Relaxed structures: amorphous SiO2/HfO2 with an oxide layer of 75% Ba and 25% Bi

Each slab has the added oxide between SiO2 below and HfO2 above. Learned potentials melted, quenched and relaxed it. DFT then relaxed only its middle, for up to 12 steps.

A slab (Ba6Bi2Hf24O105Si24), relaxed in r2SCAN:
161
Lattice="10.5 0 0 0 10.5 0 0 0 30" pbc="T T F"
O 5.676 0.878 5.256
O 5.989 3.707 5.389
O 4.788 8.552 5.472
O 7.83 5.786 5.664
O 5.156 6.067 6.019
Si 5.959 2.256 6.139
O -0.001 6.681 6.111
Si 5.198 10.013 6.076
Si 6.423 5.077 6.165
O 2.629 6.923 6.151
Si 4.192 7.309 6.378
O 2.158 2.069 6.533
O 1.403 4.589 6.528
Si 8.938 6.659 6.519
O 8.448 8.192 6.512
O 8.978 0.225 6.747
O 3.774 10.405 6.745
O 7.445 2.252 6.762
Si 1.363 6.176 6.851
O 10.113 2.678 7.054
O 6.44 9.789 7.097
O 4.737 2.256 7.239
Si 1.163 3.161 7.215
Si 3.377 1.341 7.329
Si 8.029 9.513 7.305
Si 8.837 1.728 7.359
O 6.666 4.734 7.759
O 8.926 6.031 8.029
O 4.245 7.67 7.976
O 1.363 6.406 8.479
O 6.693 7.176 8.6
Si 7.486 5.762 8.713
O 2.813 1.052 8.826
O 1.645 3.34 8.77
O 8.263 9.516 8.915
O 8.643 1.626 8.967
Si 5.213 7.354 9.217
Si 2.438 2.317 9.844
O 4.949 5.794 9.812
Si 7.96 0.426 9.893
Si 0.653 6.415 9.978
O 10.13 7.651 10.139
O 6.442 1.142 10.171
Ba 0.862 9.854 10.203
O 7.499 5.328 10.269
O 3.986 2.543 10.414
O 0.075 5.019 10.434
O 5.032 8.285 10.502
Si 5.982 5.191 10.916
O 1.979 6.862 10.904
O 1.432 1.877 10.975
Si 5.43 2.118 11.06
O 8.82 0.157 11.189
O 6.017 3.647 11.37
Ba 9.784 3.221 11.668
Si 5.04 7.741 12.062
O 5.828 6.256 12.159
Ba 8.911 8.092 12.333
Si 1.971 7.453 12.422
O 5.364 1.442 12.519
O 1.105 8.791 12.53
O 3.585 7.693 12.696
O 6.036 8.811 12.736
O 1.453 6.329 13.491
O 9.502 5.187 13.574
Si 5.751 1.503 14.122
O 7.398 1.611 14.313
Si 0.159 5.911 14.447
Si 6.089 9.079 14.37
O 5.343 0.008 14.684
O 7.646 8.988 14.697
O 5.061 2.752 14.825
Ba 7.281 4.492 14.871
O 9.954 7.316 14.989
O 5.218 7.886 14.976
Bi 2.808 3.967 15.24
O 9.562 0.265 15.429
O 0.831 4.986 15.609
Si 8.415 1.42 15.652
O 8.983 2.875 15.949
Hf 9.245 8.854 16.054
Ba 2.295 10.427 16.326
O 3.894 5.34 16.354
O 6.767 6.24 16.608
Hf 4.852 7.012 16.693
O 7.475 0.904 16.902
O 2.545 2.711 16.895
O 3.776 8.621 17.233
O 0.337 8.978 17.205
O 7.746 8.65 17.512
Ba 0.1 3.597 17.978
Hf 7.497 6.692 18.404
Hf 7.391 10.318 18.504
Bi 3.913 3.607 18.653
O 5.424 7.326 18.724
O 9.478 7.214 18.842
O 2.252 4.807 19.04
O 8.53 4.923 18.984
O 2.16 10.123 19.013
O 5.407 10.273 19.001
O 6.175 4.939 19.068
O 2.114 7.563 19.128
O 9.349 10.311 19.067
Hf 0.405 8.69 19.254
Hf 3.817 8.739 19.273
O 8.523 2.555 19.615
Si 7.359 3.779 19.706
O 6.136 2.607 19.777
O 3.612 1.993 20.11
O 0.601 1.997 20.184
O 7.392 7.045 20.49
Hf 2.08 0.807 20.63
Hf 5.413 0.98 20.642
Hf 9.373 1.062 20.633
Hf 2.134 6.076 20.586
O 7.357 0.173 20.743
Hf 5.517 6.135 20.665
Hf 9.343 6.091 20.663
O 3.929 7.351 20.816
O 0.39 7.354 20.905
O 0.378 4.817 21.087
O 3.974 4.792 21.078
O 0.406 10.025 21.095
O 3.874 10.059 21.102
O 7.442 4.52 21.189
O 2.154 0.695 22.746
O 5.654 0.698 22.746
O 9.147 0.699 22.747
O 2.155 5.944 22.745
O 5.653 5.947 22.744
O 9.146 5.948 22.745
O 2.159 3.419 22.937
O 5.659 3.421 22.942
O 9.158 3.423 22.943
O 2.16 8.669 22.938
O 5.66 8.672 22.943
O 9.157 8.673 22.943
Hf 0.409 4.535 23.229
Hf 3.909 4.536 23.229
Hf 7.407 4.538 23.232
Hf 0.409 9.785 23.23
Hf 3.91 9.786 23.231
Hf 7.407 9.789 23.234
Hf 2.159 1.949 24.329
Hf 5.659 1.951 24.332
Hf 9.158 1.952 24.332
Hf 2.159 7.198 24.328
Hf 5.659 7.199 24.331
Hf 9.158 7.202 24.331
O 0.405 0.656 24.699
O 3.909 0.656 24.702
O 7.404 0.659 24.706
O 0.405 5.906 24.697
O 3.908 5.905 24.701
O 7.404 5.908 24.704
O 0.411 3.097 24.756
O 3.907 3.098 24.756
O 7.41 3.101 24.758
O 0.411 8.347 24.755
O 3.908 8.347 24.756
O 7.41 8.35 24.758

A slab (Ba6Bi2Hf24O105Si24), relaxed in r2SCAN:
161
Lattice="10.5 0 0 0 10.5 0 0 0 30" pbc="T T F"
O 8.543 4.627 5.432
O 1.223 1.496 5.463
O 0.797 4.043 5.456
O 10.306 6.548 5.454
O 3.434 2.932 5.748
O 5.775 4.204 5.693
O 0.224 9.252 5.792
Si 10.056 5 5.937
Si 1.808 2.898 6.072
Si 1.114 0.074 6.245
Si 7.151 4.893 6.256
O 6.842 6.506 6.288
O 2.092 7.518 6.285
Si 0.482 7.724 6.336
O 2.669 10.062 6.298
O 4.549 8.046 6.594
Si 4.738 3.371 6.65
Si 3.081 8.616 6.932
Si 5.918 7.465 7.225
O 5.706 2.26 7.421
O 0.391 0.531 7.613
O 10.038 4.964 7.568
O 1.788 3.089 7.71
O 7.397 4.171 7.703
O 6.677 8.809 7.707
O 8.363 1.619 7.798
O 4.088 4.281 7.847
O 0.072 7.45 7.912
Si 7.131 2.637 8.188
Si 9.507 0.617 8.42
O 5.611 6.534 8.518
O 2.691 8.867 8.497
O 8.942 9.605 8.525
Si 2.647 4.184 8.582
O 1.87 5.605 8.572
Si 0.286 5.98 8.592
Si 7.537 9.067 9.053
O 7.744 7.523 9.693
O 9.904 1.335 9.835
O 6.923 2.5 9.78
Si 6.413 6.617 9.939
O 2.766 3.594 10.082
O 10.202 5.912 10.081
Si 2.415 9.136 10.061
O 7.097 10.016 10.236
O 3.44 10.4 10.375
O 0.92 9.28 10.513
O 6.68 5.194 10.652
O 3.029 7.917 11.015
O 5.562 7.34 11.097
Si 6.808 1.945 11.282
Si 9.779 2.027 11.27
O 9.93 3.631 11.332
Si 10.456 5.171 11.495
O 5.424 1.193 11.629
Si 2.828 4.146 11.592
Ba 9.327 9.261 11.658
Si 4.192 0.189 11.757
O 8.319 1.489 11.841
O 1.602 5.223 11.776
O 4.323 4.695 11.867
Si 5.978 4.694 12.046
Si 4.333 7.846 11.967
O 0.454 1.39 12.182
O 6.588 3.225 12.275
O 4.779 9.346 12.467
O 2.49 3.039 12.706
O 9.79 5.988 12.693
O 3.004 0.564 12.827
Si 1.796 1.619 13.082
O 3.923 7.119 13.329
O 6.298 5.491 13.401
Ba 1.323 7.367 13.691
O 0.163 9.535 14.064
O 1.383 1.587 14.621
Ba 8.312 6.198 14.825
Bi 4.414 5.454 14.883
Ba 3.921 9.309 15.183
O 4.779 0.958 15.648
Hf 0.339 0.136 15.684
O 5.723 6.89 15.67
O 2.765 6.657 15.785
Ba 6.888 1.539 16.203
O 1.063 4.416 16.399
O 10.403 7.191 16.395
O 9.093 10.116 16.428
Ba 2.982 2.414 16.658
O 5.232 4.128 16.675
O 7.753 7.851 16.798
O 1.617 9.625 16.797
Si 6.211 7.512 17.089
O 0.365 1.74 17.189
Hf 1.495 6.133 17.225
Bi 9.802 3.502 17.421
O 5.32 8.816 17.384
Hf 9.485 8.529 17.62
O 6.221 6.416 18.31
O 3.254 5.795 18.444
O 6.512 0.738 18.56
Hf 5.092 4.561 18.589
O 10.495 5.119 18.646
O 3.287 0.499 18.651
O 0.992 7.612 18.851
Hf 1.794 9.574 18.853
O 10.32 10.026 18.913
O 3.85 3.151 19.145
Hf 5.108 9.911 19.125
O 8.934 2.431 19.204
O 8.754 7.626 19.34
O 6.549 3.612 19.492
O 3.426 8.585 19.633
O 1.248 2.565 19.981
Hf 10.252 1.214 20.09
Hf 7.026 1.812 20.14
Hf 10.231 6.367 20.137
O 6.178 8.627 20.133
Hf 3.259 6.714 20.215
Hf 6.968 6.883 20.225
Hf 3.025 1.797 20.267
O 5.056 5.817 20.601
O 1.617 0.131 20.691
O 5.063 0.756 20.717
O 8.485 0.515 20.817
O 8.506 5.591 20.801
O 1.588 5.806 20.803
O 3.301 1.641 22.372
O 6.806 1.641 22.373
O 10.294 1.645 22.378
O 3.31 6.896 22.378
O 6.805 6.894 22.381
O 10.304 6.897 22.386
O 3.305 4.368 22.563
O 6.804 4.366 22.572
O 10.302 4.37 22.576
O 3.3 9.616 22.572
O 6.804 9.613 22.574
O 10.3 9.616 22.578
Hf 1.55 0.233 22.861
Hf 5.053 0.23 22.855
Hf 8.55 0.233 22.862
Hf 1.555 5.486 22.862
Hf 5.055 5.485 22.86
Hf 8.552 5.486 22.868
Hf 3.303 2.898 23.954
Hf 6.801 2.893 23.959
Hf 10.3 2.898 23.962
Hf 3.303 8.147 23.965
Hf 6.802 8.146 23.968
Hf 10.302 8.149 23.972
O 1.55 1.606 24.329
O 5.053 1.602 24.324
O 8.548 1.603 24.335
O 1.561 6.855 24.337
O 5.053 6.852 24.338
O 8.551 6.854 24.344
O 1.555 4.046 24.384
O 5.049 4.044 24.385
O 8.55 4.045 24.392
O 1.552 9.298 24.392
O 5.052 9.296 24.388
O 8.55 9.297 24.396

A slab (Ba6Bi2Hf24O105Si24), relaxed in r2SCAN:
161
Lattice="10.5 0 0 0 10.5 0 0 0 30" pbc="T T F"
O 5.078 5.465 5.442
O 4.267 8.167 5.388
O 4.216 2.88 5.516
O 3.462 0.288 5.631
O 9.48 2.924 5.828
O 1.594 2.156 5.91
O 6.843 3.628 5.88
O 1.657 8.867 6.027
Si 5.261 3.991 6.141
Si 5.203 6.975 6.067
Si 3.259 9.254 6.138
Si 3.172 1.799 6.187
O 6.788 7.422 6.17
O 10.28 0.239 6.263
O 8.656 5.58 6.351
O 9.494 8.159 6.399
Si 0.085 1.847 6.459
Si 8.335 3.964 6.455
Si 8.275 7.118 6.831
Si 0.212 9.227 6.75
O 4.516 6.729 7.507
O 3.715 9.208 7.709
O 3.427 1.845 7.798
O 4.916 3.97 7.754
O 8.313 3.641 8.036
O 0.013 2.103 8.061
O 0.502 9.185 8.369
O 8.092 7.309 8.451
Si 3.869 7.798 8.507
Si 4.4 2.756 8.727
Si 9.313 2.744 8.929
O 2.362 7.375 8.934
O 5.733 1.923 9.122
O 8.364 1.559 9.489
Si 1.149 8.288 9.546
Si 8.779 7.266 9.914
O 4.712 7.974 9.857
O 3.562 3.175 10.03
O 10.428 7.262 10.005
O 9.924 3.598 10.149
Si 6.942 1.865 10.182
O 8.314 8.693 10.539
O 8.321 5.892 10.639
O 7 3.398 10.829
O 1.688 9.065 10.854
O 5.782 5.887 10.955
O 6.724 0.486 11.085
O 2.305 1.097 11.223
Si 7.08 5.003 11.265
Si 5.044 7.328 11.329
Si 2.817 2.619 11.368
Si 10.432 3.187 11.635
O 1.519 3.581 11.644
Si 7.338 9.482 11.55
O 10.06 1.673 11.941
O 6.125 8.458 11.928
Si 2.129 10.173 12.074
O 3.864 7.003 12.32
O 3.83 2.859 12.59
Ba 1.417 6.468 12.551
O 9.863 4.197 12.797
O 7.348 4.97 12.862
O 8.114 9.819 12.918
O 3.465 9.916 12.884
O 0.89 10.058 13.139
Ba 5.495 0.7 13.607
Bi 9.585 0.62 13.696
O 8.08 2.475 13.75
Si 8.435 4.051 13.666
Si 3.718 3.254 14.232
O 3.029 4.775 14.392
O 10.494 6.792 14.636
O 5.235 3.136 14.67
O 2.689 2.183 14.867
O 8.596 4.667 15.133
Bi 4.167 6.461 15.151
O 6.984 10.082 15.629
Ba 0.782 3.685 15.784
Ba 8.056 7.195 15.753
O 2.327 7.415 15.752
Si 0.737 7.108 16.023
Ba 2.216 10.349 16.06
Ba 7.173 2.829 16.276
O 4.949 5.346 16.702
O 10.496 8.446 16.673
O 4.802 8.94 16.768
Si 5.907 10.156 16.79
O 5.182 1.138 16.854
O 0.163 1.472 16.877
O 0.476 5.89 17.083
O 6.428 9.989 18.346
O 6.115 3.459 18.509
O 8.839 3.461 18.547
O 0.833 3.613 18.545
O 8.761 6.94 18.466
O 6.113 6.987 18.539
O 8.938 0.038 18.62
O 3.581 3.425 18.563
O 3.576 6.916 18.629
Hf 10.17 1.799 18.73
Hf 4.937 5.218 18.711
Hf 9.984 8.746 18.653
O 3.775 10.494 18.742
Hf 4.821 1.835 18.8
Hf 4.852 8.568 18.896
O 1.057 9.924 18.916
Hf 10.239 5.34 18.976
O 0.655 7.284 19.408
O 6.344 1.59 20.128
Hf 7.509 3.433 20.094
Hf 2.232 3.458 20.088
Hf 7.462 6.949 20.098
Hf 7.551 10.413 20.116
Hf 2.407 0.07 20.179
O 1.145 1.701 20.166
Hf 2.38 6.798 20.216
O 6.381 5.193 20.269
O 6.262 8.698 20.435
O 1.14 5.144 20.453
O 3.666 5.149 20.55
O 8.886 8.699 20.527
O 8.841 1.719 20.595
O 3.643 1.771 20.597
O 8.883 5.227 20.566
O 3.389 8.67 20.571
O 2.459 3.446 22.259
O 7.707 3.447 22.259
O 2.459 6.947 22.257
O 7.71 6.943 22.257
O 2.459 10.448 22.257
O 7.709 10.445 22.258
O 4.987 3.45 22.457
O 10.237 3.441 22.458
O 4.988 6.947 22.456
O 10.238 6.944 22.455
O 4.987 10.447 22.458
O 10.239 10.444 22.457
Hf 3.877 1.698 22.742
Hf 9.126 1.692 22.743
Hf 3.876 5.199 22.742
Hf 9.127 5.194 22.742
Hf 3.877 8.696 22.742
Hf 9.127 8.695 22.742
Hf 1.213 3.442 23.845
Hf 6.462 3.447 23.846
Hf 1.212 6.943 23.844
Hf 6.464 6.945 23.844
Hf 1.215 10.442 23.845
Hf 6.462 10.445 23.845
O 2.51 1.694 24.215
O 7.757 1.694 24.214
O 2.511 5.197 24.216
O 7.761 5.198 24.217
O 2.51 8.694 24.215
O 7.759 8.698 24.214
O 0.069 1.692 24.27
O 5.316 1.699 24.27
O 0.07 5.193 24.267
O 5.319 5.199 24.269
O 0.069 8.693 24.269
O 5.318 8.695 24.269

A slab (Ba6Bi2Hf24O105Si24), relaxed in r2SCAN:
161
Lattice="10.5 0 0 0 10.5 0 0 0 30" pbc="T T F"
O 6.141 0.869 5.42
O 4.824 8.987 5.541
O 6.362 3.542 5.647
O 5.346 5.989 5.599
O 8.602 1.873 5.707
O 3.577 0.885 6.041
Si 7.016 2.098 6.047
Si 4.957 0.007 6.148
O 0.947 1.643 6.181
O 10.083 3.88 6.17
O 9.335 6.486 6.231
Si 5.143 7.518 6.208
O 1.465 5.712 6.275
Si 9.977 2.309 6.516
Si 5.979 4.816 6.577
Si 10.425 5.354 6.727
O 6.708 7.78 6.689
O 1.809 9.721 6.833
Si 2.174 0.802 6.861
Si 7.979 6.825 7.107
O 3.753 7.246 7.072
O 7.331 5.355 7.296
Si 2.366 6.455 7.426
O 6.782 2.084 7.66
O 5.356 10.391 7.746
O 5.014 4.557 7.857
O 1.222 7.476 7.971
O 9.706 1.882 8.063
Si 1.21 9.049 8.181
O 10.347 5.186 8.342
O 8.545 7.534 8.427
Si 6.513 0.741 8.517
O 2.41 1.189 8.457
O 10.334 9.829 8.456
O 7.905 10.429 8.536
O 2.702 5.34 8.553
Si 9.359 0.531 8.897
Si 4.13 4.897 9.174
O 1.975 9.441 9.595
Si 2.325 0.517 9.936
O 6.074 1.22 9.966
Si 0.148 5.082 9.988
O 4.661 6.152 10.045
Si 8.349 7.061 9.973
O 4.123 3.576 10.114
O 10.28 3.542 10.316
O 7.202 5.953 10.262
O 9.4 0.963 10.446
O 9.719 6.37 10.518
O 3.707 0.349 10.765
O 1.533 5.377 10.832
O 7.956 8.415 10.802
O 1.33 1.366 10.885
Si 5.192 0.755 11.207
Si 10.346 2.144 11.184
Si 5.842 6.045 11.153
Si 4.422 3.549 11.727
O 5.968 10.039 11.933
O 5.574 4.679 12.003
O 5.951 7.363 12.067
Si 6.917 8.679 12.097
O 5.026 2.072 12.175
Si 2.013 5.149 12.423
O 3.018 3.799 12.458
Ba 10.419 8.79 12.462
O 9.847 2.348 12.642
O 3.125 6.304 12.852
O 7.862 8.868 13.335
O 0.797 5.095 13.388
O 0.45 0.25 13.966
Ba 7.895 1.216 14.008
O 1.802 8.255 14.02
Si 3.106 7.319 14.13
Ba 3.212 0.328 14.31
O 4.468 8.168 14.318
O 7.791 3.713 15.016
Ba 0.057 3.486 15.227
O 9.914 8.73 15.272
Ba 8.005 6.944 15.416
Si 0.091 10.237 15.433
O 5.984 1.4 15.748
O 2.889 6.778 15.699
O 2.316 1.815 15.934
Bi 5.954 3.605 15.918
O 10.412 6.068 16.054
Hf 0.968 7.665 16.096
O 9.518 0.73 16.157
Hf 4.84 8.006 16.383
O 6.482 9.064 16.418
O 1.342 9.855 16.404
O 5.812 6.152 16.554
O 3.999 9.87 16.817
Hf 5.879 0.276 17.438
Hf 2.567 0.918 17.636
O 6.636 3.858 17.885
O 0.832 7.678 18.103
Hf 9.411 0.908 18.199
O 9.585 2.978 18.224
Ba 2.543 5.524 18.169
O 7.445 1.235 18.322
O 4.459 1.467 18.286
O 7.656 7.257 18.281
O 4.426 7.367 18.286
O 2.395 3.027 18.402
Hf 6.117 5.821 18.644
O 0.829 0.92 18.686
Bi 9.548 5.755 18.722
O 5.973 9.569 19.303
O 9.341 9.638 19.277
O 4.571 4.724 19.396
O 2.651 9.688 19.356
Hf 7.695 2.948 19.653
O 0.647 4.767 19.706
O 7.777 4.95 19.724
Hf 0.773 2.815 19.77
Hf 4.162 2.832 19.796
Hf 7.71 8.491 19.824
Hf 0.925 8.679 19.824
Hf 4.224 8.541 19.894
O 9.552 7.273 20.309
O 2.448 7.353 20.346
O 9.386 1.888 20.355
O 5.991 2.165 20.375
O 6.002 7.166 20.358
O 2.506 1.911 20.498
O 7.735 3.15 21.997
O 0.733 3.15 22
O 4.227 3.152 21.998
O 0.732 8.399 21.995
O 4.227 8.402 21.995
O 7.735 8.4 21.992
O 0.736 0.623 22.189
O 4.235 0.627 22.189
O 7.736 0.625 22.191
O 0.738 5.872 22.191
O 4.235 5.876 22.19
O 7.737 5.874 22.184
Hf 2.485 1.744 22.482
Hf 5.987 1.742 22.481
Hf 9.487 1.741 22.482
Hf 2.485 6.993 22.481
Hf 5.987 6.991 22.476
Hf 9.488 6.991 22.477
Hf 0.736 4.406 23.584
Hf 4.235 4.409 23.581
Hf 7.737 4.408 23.577
Hf 0.735 9.655 23.579
Hf 4.235 9.658 23.579
Hf 7.736 9.654 23.578
O 5.985 3.117 23.949
O 5.986 8.365 23.944
O 9.485 8.363 23.947
O 2.487 0.308 24.009
O 5.986 0.306 24.007
O 9.486 0.304 24.009
O 2.485 3.116 23.954
O 9.486 3.114 23.953
O 2.488 5.559 24.011
O 5.989 5.557 24.005
O 9.485 5.557 24.006
O 2.483 8.366 23.95

A slab (Ba6Bi2Hf24O105Si24), relaxed in r2SCAN:
161
Lattice="10.5 0 0 0 10.5 0 0 0 30" pbc="T T F"
O 1.266 4.502 5.381
O 0.423 7.21 5.49
O 9.204 5.132 5.558
O 2.024 1.841 5.707
O 6.231 4.824 5.746
O 7.524 7.031 5.815
O 1.295 9.807 5.774
Si 0.225 5.643 5.946
O 9.134 9.117 5.929
O 6.347 9.361 5.896
O 3.734 3.728 6.09
Si 2.143 3.384 6.21
Si 7.704 5.474 6.153
Si 0.193 8.676 6.215
O 3.873 10.435 6.298
Si 2.305 0.413 6.44
Si 7.675 8.526 6.376
Si 4.957 4.532 6.775
Si 5.14 9.681 6.971
O 4.251 5.845 7.413
O 0.579 5.734 7.54
O 7.866 5.01 7.701
O 4.654 8.32 7.711
O 1.551 3.405 7.752
O 0.396 8.59 7.806
O 2.048 0.667 8.024
O 5.615 3.677 7.992
O 7.579 8.41 8.002
O 5.914 10.472 8.173
O 7.849 2.363 8.441
Si 7.139 3.821 8.521
Si 4.088 7.032 8.5
Si 1.022 4.642 8.664
O 2.556 7.418 8.851
O 10.271 1.2 9.023
Si 7.001 9.549 8.996
Si 1.189 8.236 9.154
O 10.075 4.274 9.301
Si 1.243 0.709 9.367
Si 8.761 1.534 9.507
O 8.122 0.059 9.616
O 2.011 4.467 9.934
O 4.826 6.631 9.869
O 7.459 4.402 10.024
O 1.357 9.671 9.964
O 0.459 7.262 10.287
O 6.199 9.059 10.286
O 2.032 1.696 10.371
Si 9.007 4.176 10.523
O 8.925 2.539 10.777
Si 1.972 3.192 10.979
Si 5.269 6.782 11.465
O 9.576 5.298 11.588
Si 5.521 9.578 11.68
O 4.484 0.273 11.783
Si 0.258 6.491 11.766
O 6.779 6.644 11.827
O 3.231 3.537 11.916
O 0.711 3.146 11.998
O 4.629 8.226 12.022
O 1.739 5.834 12.178
O 4.399 5.707 12.324
Ba 2.277 9.565 12.621
Si 3.039 4.992 12.715
O 6.77 9.868 12.703
O 9.711 0.991 12.791
O 10.395 7.418 13.005
Si 0.416 2.058 13.191
O 7.474 2.83 13.183
Ba 5.015 2.273 13.485
Si 8.593 1.875 13.712
O 1.74 1.394 13.755
Ba 7.874 6.136 13.918
O 9.909 2.788 14.314
O 2.921 4.63 14.273
Si 7 9.849 14.308
O 7.926 0.716 14.709
O 7.786 8.598 14.868
O 5.564 10.168 15.035
O 5.023 6.957 15.053
O 2.368 8.54 15.121
Bi 1.7 6.49 15.216
O 5.613 3.718 15.591
Ba 9.953 9.264 15.925
Bi 4.36 8.615 16.12
Ba 1.708 2.821 16.166
Hf 5.134 5.385 16.351
O 0.002 6.5 16.609
O 10.34 1.126 16.81
O 3.121 6.153 16.845
O 6.899 6.092 16.88
O 3.778 1.577 17.002
Ba 6.416 1.511 17.079
O 8.679 10.182 18.432
O 1.541 4.713 18.492
O 4.938 4.775 18.457
O 8.582 4.757 18.546
Hf 10.301 5.97 18.499
O 5.014 7.31 18.504
O 1.645 9.999 18.494
O 4.941 10.143 18.528
Hf 10.428 0.761 18.679
Hf 3.286 0.855 18.718
O 1.565 2.056 18.724
Hf 6.991 6.275 18.834
Hf 3.229 6.212 18.942
O 8.871 7.347 18.98
O 1.295 7.217 19.119
O 6.772 2.608 19.583
O 9.955 2.305 19.958
O 3.625 2.392 20.029
Hf 1.529 3.527 20.077
Hf 5.141 3.639 20.116
Hf 8.468 3.585 20.142
Hf 5.1 8.878 20.051
Hf 8.365 9.099 20.072
O 6.79 7.764 20.204
Hf 1.713 8.867 20.181
O 3.393 7.687 20.351
O 10.345 4.866 20.545
O 10.337 9.874 20.531
O 3.24 4.898 20.552
O 6.796 5.014 20.574
O 3.271 10.192 20.61
O 6.774 10.203 20.647
O 5.056 3.746 22.241
O 8.552 3.75 22.238
O 1.552 3.755 22.238
O 1.547 9.001 22.237
O 5.054 8.997 22.243
O 8.544 9 22.241
O 1.553 1.025 22.439
O 5.053 1.022 22.446
O 8.551 1.026 22.442
O 1.551 6.277 22.423
O 5.05 6.271 22.431
O 8.548 6.275 22.428
Hf 3.298 5.158 22.721
Hf 6.8 5.156 22.721
Hf 10.299 5.16 22.716
Hf 3.3 10.411 22.733
Hf 6.801 10.408 22.734
Hf 10.3 10.411 22.727
Hf 1.553 2.497 23.824
Hf 5.054 2.493 23.828
Hf 8.554 2.496 23.826
Hf 1.549 7.741 23.817
Hf 5.051 7.739 23.821
Hf 8.549 7.739 23.82
O 3.3 3.784 24.193
O 6.804 3.783 24.196
O 10.302 3.786 24.189
O 3.297 6.589 24.247
O 6.799 6.587 24.248
O 10.3 6.59 24.243
O 3.295 9.029 24.195
O 6.798 9.027 24.201
O 10.296 9.03 24.192
O 3.302 1.345 24.26
O 6.804 1.343 24.262
O 10.304 1.345 24.255

A slab (Ba6Bi2Hf24O105Si24), relaxed in r2SCAN:
161
Lattice="10.5 0 0 0 10.5 0 0 0 30" pbc="T T F"
O 4.432 2.27 5.299
O 1.666 3.479 5.416
O 6.175 0.134 5.584
O 9.395 3.806 5.643
O 7.003 2.709 5.717
Si 5.783 1.675 6.026
Si 3.135 2.977 6.032
O 8.606 9.774 5.968
O 6.801 7.912 6.241
O 7.207 5.324 6.259
O 0.163 8.031 6.291
Si 0.353 3.848 6.367
Si 7.929 3.869 6.369
Si 7.053 9.508 6.41
O 0.58 0.2 6.524
O 3.737 4.37 6.597
O 2.503 6.864 6.744
Si 10.016 9.482 6.707
O 2.725 1.775 7.037
O 0.433 5.36 6.984
Si 6.63 6.561 7.146
Si 0.928 6.899 7.197
Si 3.577 5.791 7.343
O 5.041 6.431 7.434
Si 1.262 1.297 7.527
O 0.365 2.667 7.514
O 5.627 1.62 7.66
O 8.175 3.65 7.956
O 6.676 9.743 7.983
O 9.646 9.429 8.275
O 7.392 6.573 8.59
Si 6.426 0.661 8.718
O 2.892 5.455 8.774
O 0.65 7.372 8.752
O 1.536 0.612 8.956
O 7.923 1.244 8.981
Si 7.881 2.819 9.31
Si 10.195 8.483 9.433
O 5.455 0.237 9.887
O 9.284 5.387 9.905
O 6.417 3.13 9.969
Si 8.104 6.482 10.012
Si 3.296 6.128 10.272
O 8.96 7.852 10.305
O 0.997 3.732 10.352
Si 1.361 0.216 10.516
O 8.93 2.963 10.525
O 3.55 7.738 10.474
O 0.549 9.25 10.547
Si 9.958 4.158 10.698
O 4.659 5.399 10.768
O 2.858 10.246 11.041
O 2.099 5.829 11.348
O 7.13 6.205 11.254
Si 5.094 0.534 11.417
O 4.368 2.042 11.441
O 0.678 1.148 11.547
Si 5.864 2.767 11.473
Si 3.461 8.84 11.714
Si 1.496 4.369 11.808
O 6.521 1.322 11.986
Si 5.764 5.591 11.973
O 4.907 9.585 12.12
O 10.36 4.672 12.231
O 6.119 4.033 12.396
Ba 0.134 7.749 12.761
O 2.293 3.713 12.964
O 2.639 8.349 12.978
O 5.306 6.358 13.254
Ba 1.834 1.244 13.722
Ba 7.389 0.135 14.182
O 9.547 9.115 14.4
O 4.428 0.751 14.503
O 6.309 8.746 15.027
O 5.546 3.129 15.143
Ba 3.781 4.986 15.07
Bi 7.143 6.993 15.342
Si 4.756 1.818 15.646
Ba 3.933 8.897 15.783
O 1.334 10.207 15.962
O 0.593 3.088 16.157
Hf 9.974 9.331 16.281
O 3.34 2.262 16.361
Ba 7.821 3.129 16.363
O 8.854 0.46 16.549
O 1.564 5.731 16.453
O 5.426 6.511 16.502
O 5.765 1.122 16.717
Si 0.423 4.585 16.736
O 9.375 5.121 16.691
O 8.741 7.742 16.767
Bi 1.705 1.313 17.451
O 3.501 7.56 18.174
O 6.983 4.814 18.268
O 10.406 9.817 18.347
O 3.715 10.386 18.335
O 0.617 4.569 18.386
O 3.637 4.925 18.404
Hf 8.787 6.361 18.398
Hf 5.241 6.324 18.542
O 0.179 7.193 18.458
O 7.027 7.27 18.538
O 7.026 9.954 18.518
Hf 8.796 0.577 18.646
Hf 1.956 6.248 18.644
Hf 5.508 0.808 18.705
O 7.358 2.057 18.852
O 9.977 2.13 18.938
O 2.055 2.5 19.724
O 5.113 2.508 19.73
Hf 6.977 3.734 19.915
Hf 3.487 8.998 19.889
Hf 0.305 3.5 20.024
Hf 3.568 3.718 20.011
Hf 0.18 8.692 20.008
Hf 7.04 8.651 20.04
O 8.859 7.608 20.13
O 5.177 7.716 20.085
O 8.872 4.679 20.234
O 1.944 7.627 20.165
O 5.379 4.988 20.425
O 1.87 5.013 20.466
O 1.79 10.095 20.471
O 5.33 10.213 20.468
O 8.83 10.183 20.476
O 0.082 3.78 22.094
O 3.581 3.783 22.092
O 7.091 3.781 22.093
O 0.083 9.03 22.093
O 3.584 9.034 22.093
O 7.091 9.03 22.093
O 0.083 1.058 22.289
O 3.579 1.061 22.286
O 7.08 1.059 22.291
O 0.079 6.308 22.292
O 3.579 6.31 22.289
O 7.077 6.307 22.291
Hf 1.828 5.198 22.578
Hf 5.327 5.197 22.579
Hf 8.828 5.195 22.579
Hf 1.83 10.447 22.576
Hf 5.329 10.449 22.577
Hf 8.831 10.445 22.576
Hf 0.082 2.532 23.678
Hf 3.58 2.533 23.676
Hf 7.083 2.532 23.677
Hf 0.08 7.783 23.678
Hf 3.58 7.783 23.678
Hf 7.08 7.782 23.678
O 5.331 3.826 24.048
O 1.83 9.078 24.049
O 5.332 9.077 24.047
O 1.832 1.386 24.102
O 5.328 1.387 24.102
O 8.832 1.386 24.1
O 1.83 3.828 24.051
O 8.832 3.826 24.053
O 1.83 6.637 24.104
O 5.326 6.636 24.106
O 8.827 6.635 24.103
O 8.832 9.075 24.051
